Relaxed structures from a DFT study of RhO(CH2CHCHCH2) adsorbed on Rh(111)

They can include metastable forms and reference structures, such as a clean host or a free molecule. Learned potentials proposed many of the starting structures, and made any amorphous part.

A slab (C4H6ORh65), relaxed in rev-vdW-DF2 with the first 32 atoms held:
76
Lattice="10.7803 0 0 -5.3901 9.336 0 0 0 25" pbc="T T F"
Rh 0 1.556 6
Rh 2.695 1.556 6
Rh 5.39 1.556 6
Rh 8.085 1.556 6
Rh -1.347 3.89 6
Rh 1.347 3.89 6
Rh 4.043 3.89 6
Rh 6.738 3.89 6
Rh -2.695 6.224 6
Rh 0 6.224 6
Rh 2.695 6.224 6
Rh 5.39 6.224 6
Rh -4.043 8.558 6
Rh -1.348 8.558 6
Rh 1.348 8.558 6
Rh 4.043 8.558 6
Rh 1.347 0.778 8.2
Rh 4.043 0.778 8.2
Rh 6.738 0.778 8.2
Rh 9.433 0.778 8.2
Rh 0 3.112 8.2
Rh 2.695 3.112 8.2
Rh 5.39 3.112 8.2
Rh 8.085 3.112 8.2
Rh -1.347 5.446 8.2
Rh 1.347 5.446 8.2
Rh 4.043 5.446 8.2
Rh 6.738 5.446 8.2
Rh -2.695 7.78 8.2
Rh 0 7.78 8.2
Rh 2.695 7.78 8.2
Rh 5.39 7.78 8.2
Rh 5.387 0.001 10.355
Rh 8.07 0.004 10.377
Rh 10.773 0.007 10.358
Rh 1.346 2.343 10.353
Rh 4.053 2.328 10.387
Rh 6.738 2.329 10.369
Rh -1.352 2.369 10.391
Rh -0.011 4.67 10.368
Rh 2.69 4.678 10.364
Rh 5.394 4.659 10.37
Rh 8.076 4.659 10.376
Rh -4.034 6.99 10.374
Rh -1.351 7.002 10.367
Rh 1.331 7.02 10.405
Rh 4.039 7.006 10.362
Rh -2.696 9.335 10.359
Rh 8.198 1.526 12.515
Rh 0.03 1.555 12.525
Rh 2.662 1.566 12.525
Rh 1.372 3.889 12.516
Rh 4.021 3.907 12.534
Rh -2.74 6.242 12.55
Rh 5.37 6.223 12.533
Rh 2.691 6.253 12.534
Rh 4.068 8.541 12.532
Rh -4.057 8.56 12.525
Rh -1.403 8.561 12.522
Rh 5.313 1.558 12.61
Rh 6.696 3.93 12.568
Rh 0.022 6.241 12.552
Rh 1.346 8.577 12.647
Rh -1.354 3.894 12.694
O 5.989 0.405 14.11
C -1.25 5.345 14.402
Rh 6.983 2.175 14.506
H -0.284 5.877 14.599
H -2.114 5.981 14.687
C -1.311 3.974 14.851
H -0.362 3.475 15.082
C 8.299 3.48 15.585
H 7.626 4.263 15.96
H 9.101 1.508 16.073
C 8.253 2.19 16.184
H 7.632 2.027 17.071

A slab (C4H6ORh65), relaxed in rev-vdW-DF2 with the first 32 atoms held:
76
Lattice="10.7803 0 0 -5.3901 9.336 0 0 0 25" pbc="T T F"
Rh 0 1.556 6
Rh 2.695 1.556 6
Rh 5.39 1.556 6
Rh 8.085 1.556 6
Rh -1.347 3.89 6
Rh 1.347 3.89 6
Rh 4.043 3.89 6
Rh 6.738 3.89 6
Rh -2.695 6.224 6
Rh 0 6.224 6
Rh 2.695 6.224 6
Rh 5.39 6.224 6
Rh -4.043 8.558 6
Rh -1.348 8.558 6
Rh 1.348 8.558 6
Rh 4.043 8.558 6
Rh 1.347 0.778 8.2
Rh 4.043 0.778 8.2
Rh 6.738 0.778 8.2
Rh 9.433 0.778 8.2
Rh 0 3.112 8.2
Rh 2.695 3.112 8.2
Rh 5.39 3.112 8.2
Rh 8.085 3.112 8.2
Rh -1.347 5.446 8.2
Rh 1.347 5.446 8.2
Rh 4.043 5.446 8.2
Rh 6.738 5.446 8.2
Rh -2.695 7.78 8.2
Rh 0 7.78 8.2
Rh 2.695 7.78 8.2
Rh 5.39 7.78 8.2
Rh 2.693 0.004 10.366
Rh 5.383 0.025 10.399
Rh 8.078 0.002 10.365
Rh 10.777 0.002 10.362
Rh 1.348 2.335 10.363
Rh 4.039 2.341 10.359
Rh 6.728 2.339 10.358
Rh 9.427 2.338 10.366
Rh -0.009 4.669 10.367
Rh 2.707 4.661 10.386
Rh 5.383 4.667 10.359
Rh 8.06 4.661 10.399
Rh -1.352 7.004 10.364
Rh 1.342 7.009 10.367
Rh 4.042 7.001 10.363
Rh 6.733 7.001 10.366
Rh 2.653 1.537 12.532
Rh 8.162 1.511 12.514
Rh 0.009 1.561 12.529
Rh -1.345 3.89 12.538
Rh 1.341 3.894 12.532
Rh -2.696 6.227 12.536
Rh -0.004 6.226 12.533
Rh 2.688 6.228 12.532
Rh 5.385 6.269 12.532
Rh 4.043 8.547 12.529
Rh -4.037 8.555 12.532
Rh -1.351 8.557 12.536
Rh 1.348 8.557 12.537
Rh 5.376 1.518 12.625
Rh 3.984 3.924 12.585
Rh 6.765 3.919 12.628
O 5.349 3.137 13.904
Rh 7.015 2.167 14.71
H -1.065 1.951 15.532
H 3.009 9.18 15.541
C 7.953 0.745 15.972
C 8.711 1.96 15.966
H -2.218 4.119 16.034
H 0.559 9.268 16.059
C 6.568 0.799 16.298
C 8.056 3.184 16.283
H 6.196 1.422 17.116
H 7.338 3.253 17.106

A slab (C4H6ORh65), relaxed in rev-vdW-DF2 with the first 32 atoms held:
76
Lattice="10.7803 0 0 -5.3901 9.336 0 0 0 25" pbc="T T F"
Rh 0 1.556 6
Rh 2.695 1.556 6
Rh 5.39 1.556 6
Rh 8.085 1.556 6
Rh -1.347 3.89 6
Rh 1.347 3.89 6
Rh 4.043 3.89 6
Rh 6.738 3.89 6
Rh -2.695 6.224 6
Rh 0 6.224 6
Rh 2.695 6.224 6
Rh 5.39 6.224 6
Rh -4.043 8.558 6
Rh -1.348 8.558 6
Rh 1.348 8.558 6
Rh 4.043 8.558 6
Rh 1.347 0.778 8.2
Rh 4.043 0.778 8.2
Rh 6.738 0.778 8.2
Rh 9.433 0.778 8.2
Rh 0 3.112 8.2
Rh 2.695 3.112 8.2
Rh 5.39 3.112 8.2
Rh 8.085 3.112 8.2
Rh -1.347 5.446 8.2
Rh 1.347 5.446 8.2
Rh 4.043 5.446 8.2
Rh 6.738 5.446 8.2
Rh -2.695 7.78 8.2
Rh 0 7.78 8.2
Rh 2.695 7.78 8.2
Rh 5.39 7.78 8.2
Rh 6.729 2.33 10.349
Rh 2.699 0.001 10.359
Rh 10.776 0.001 10.37
Rh 1.345 2.332 10.376
Rh 4.014 2.317 10.39
Rh 9.422 2.328 10.361
Rh -0.005 4.678 10.361
Rh 2.682 4.675 10.362
Rh 5.372 4.673 10.361
Rh 8.071 4.671 10.356
Rh -4.045 7.016 10.379
Rh -1.346 7.007 10.355
Rh 1.35 7.021 10.385
Rh 4.038 7.021 10.383
Rh 0.011 9.334 10.382
Rh 2.692 9.329 10.392
Rh -0.06 1.641 12.519
Rh 5.359 1.583 12.516
Rh 8.055 1.6 12.517
Rh -1.377 3.92 12.528
Rh 1.329 3.921 12.529
Rh 4.014 3.88 12.529
Rh 6.714 3.898 12.523
Rh -2.693 6.205 12.524
Rh -0.004 6.216 12.52
Rh 2.707 6.209 12.525
Rh 5.392 6.21 12.53
Rh -1.307 8.537 12.515
Rh -3.988 8.512 12.573
Rh 4.03 8.551 12.582
Rh 2.643 1.549 12.655
Rh 1.361 8.575 12.765
O 1.86 0.386 14.139
Rh -0.042 0.232 14.6
C 0.836 8.302 14.811
C 1.957 9.184 14.798
H 7.136 0.922 14.905
H -0.152 8.717 15.034
H 0.979 7.267 15.14
C 3.273 8.782 15.316
H 3.418 7.704 15.444
C 9.388 0.336 16.157
H 8.996 1.345 16.329
H 4.579 9.247 16.986

A slab (C4H6ORh65), relaxed in rev-vdW-DF2 with the first 32 atoms held:
76
Lattice="10.7803 0 0 -5.3901 9.336 0 0 0 25" pbc="T T F"
Rh 0 1.556 6
Rh 2.695 1.556 6
Rh 5.39 1.556 6
Rh 8.085 1.556 6
Rh -1.347 3.89 6
Rh 1.347 3.89 6
Rh 4.043 3.89 6
Rh 6.738 3.89 6
Rh -2.695 6.224 6
Rh 0 6.224 6
Rh 2.695 6.224 6
Rh 5.39 6.224 6
Rh -4.043 8.558 6
Rh -1.348 8.558 6
Rh 1.348 8.558 6
Rh 4.043 8.558 6
Rh 1.347 0.778 8.2
Rh 4.043 0.778 8.2
Rh 6.738 0.778 8.2
Rh 9.433 0.778 8.2
Rh 0 3.112 8.2
Rh 2.695 3.112 8.2
Rh 5.39 3.112 8.2
Rh 8.085 3.112 8.2
Rh -1.347 5.446 8.2
Rh 1.347 5.446 8.2
Rh 4.043 5.446 8.2
Rh 6.738 5.446 8.2
Rh -2.695 7.78 8.2
Rh 0 7.78 8.2
Rh 2.695 7.78 8.2
Rh 5.39 7.78 8.2
Rh 5.399 0.002 10.383
Rh 8.075 0.016 10.35
Rh 1.347 2.321 10.354
Rh 4.059 2.32 10.38
Rh 9.422 2.33 10.362
Rh 6.736 2.359 10.396
Rh -0.009 4.661 10.356
Rh 2.703 4.665 10.363
Rh 5.4 4.663 10.389
Rh 8.073 4.667 10.373
Rh -1.364 6.993 10.373
Rh 1.346 7.007 10.363
Rh 4.039 7.011 10.37
Rh 6.727 7 10.359
Rh -2.7 9.329 10.369
Rh 5.364 9.325 10.387
Rh 2.689 1.546 12.53
Rh 0.009 1.563 12.523
Rh 8.104 1.631 12.534
Rh -1.321 3.884 12.517
Rh 1.344 3.876 12.521
Rh 4.024 3.874 12.528
Rh -0.019 6.193 12.519
Rh 2.69 6.162 12.518
Rh 5.362 6.246 12.518
Rh -2.701 6.251 12.533
Rh -1.37 8.546 12.54
Rh -4.079 8.567 12.534
Rh 5.382 1.554 12.576
Rh 1.309 8.497 12.551
Rh 4.011 8.583 12.649
Rh 6.741 3.932 12.774
O 2.567 8.468 14.108
Rh 6.899 0.72 14.628
C 7.493 4.728 14.665
H 7.353 5.814 14.782
C 6.386 3.864 14.908
H 5.395 4.32 15.03
H -2.291 4.375 14.957
H 4.516 1.87 15.488
C 6.569 2.589 15.624
C 5.515 1.689 15.897
H 7.46 2.562 16.27
H 5.548 1.057 16.792

A slab (C4H6ORh65), relaxed in rev-vdW-DF2 with the first 32 atoms held:
76
Lattice="10.7803 0 0 -5.3901 9.336 0 0 0 25" pbc="T T F"
Rh 0 1.556 6
Rh 2.695 1.556 6
Rh 5.39 1.556 6
Rh 8.085 1.556 6
Rh -1.347 3.89 6
Rh 1.347 3.89 6
Rh 4.043 3.89 6
Rh 6.738 3.89 6
Rh -2.695 6.224 6
Rh 0 6.224 6
Rh 2.695 6.224 6
Rh 5.39 6.224 6
Rh -4.043 8.558 6
Rh -1.348 8.558 6
Rh 1.348 8.558 6
Rh 4.043 8.558 6
Rh 1.347 0.778 8.2
Rh 4.043 0.778 8.2
Rh 6.738 0.778 8.2
Rh 9.433 0.778 8.2
Rh 0 3.112 8.2
Rh 2.695 3.112 8.2
Rh 5.39 3.112 8.2
Rh 8.085 3.112 8.2
Rh -1.347 5.446 8.2
Rh 1.347 5.446 8.2
Rh 4.043 5.446 8.2
Rh 6.738 5.446 8.2
Rh -2.695 7.78 8.2
Rh 0 7.78 8.2
Rh 2.695 7.78 8.2
Rh 5.39 7.78 8.2
Rh -0.008 0.014 10.353
Rh 5.385 -0.001 10.362
Rh 1.338 2.334 10.366
Rh 4.031 2.326 10.361
Rh 6.747 2.324 10.362
Rh -1.347 2.351 10.396
Rh -0.019 4.661 10.384
Rh 2.686 4.669 10.361
Rh 5.394 4.678 10.38
Rh 8.086 4.663 10.379
Rh -4.04 7.003 10.371
Rh -1.352 6.997 10.357
Rh 1.343 6.996 10.357
Rh 4.043 7.008 10.362
Rh -2.716 9.324 10.387
Rh 2.71 9.328 10.383
Rh 5.38 1.549 12.53
Rh 8.062 1.545 12.531
Rh 0.008 1.624 12.51
Rh 2.702 1.552 12.536
Rh 1.366 3.897 12.521
Rh 4.037 3.884 12.523
Rh 6.71 3.874 12.523
Rh -2.669 6.21 12.524
Rh 0.001 6.243 12.514
Rh 2.656 6.203 12.524
Rh -1.351 8.558 12.532
Rh 1.331 8.555 12.533
Rh 5.38 6.187 12.569
Rh -4.007 8.54 12.611
Rh 3.982 8.54 12.585
Rh -1.364 3.881 12.799
O 5.369 7.973 13.972
Rh -0.033 0.506 14.682
C -2.018 4.415 14.777
C -0.817 3.663 14.912
H -1.982 5.503 14.921
H 0.122 4.228 14.988
H 7.816 3.954 15.082
C -0.774 2.353 15.585
H 9.045 2.014 15.994
H 1.358 2.449 16.027
C 0.433 1.881 16.164
H 0.395 1.27 17.076
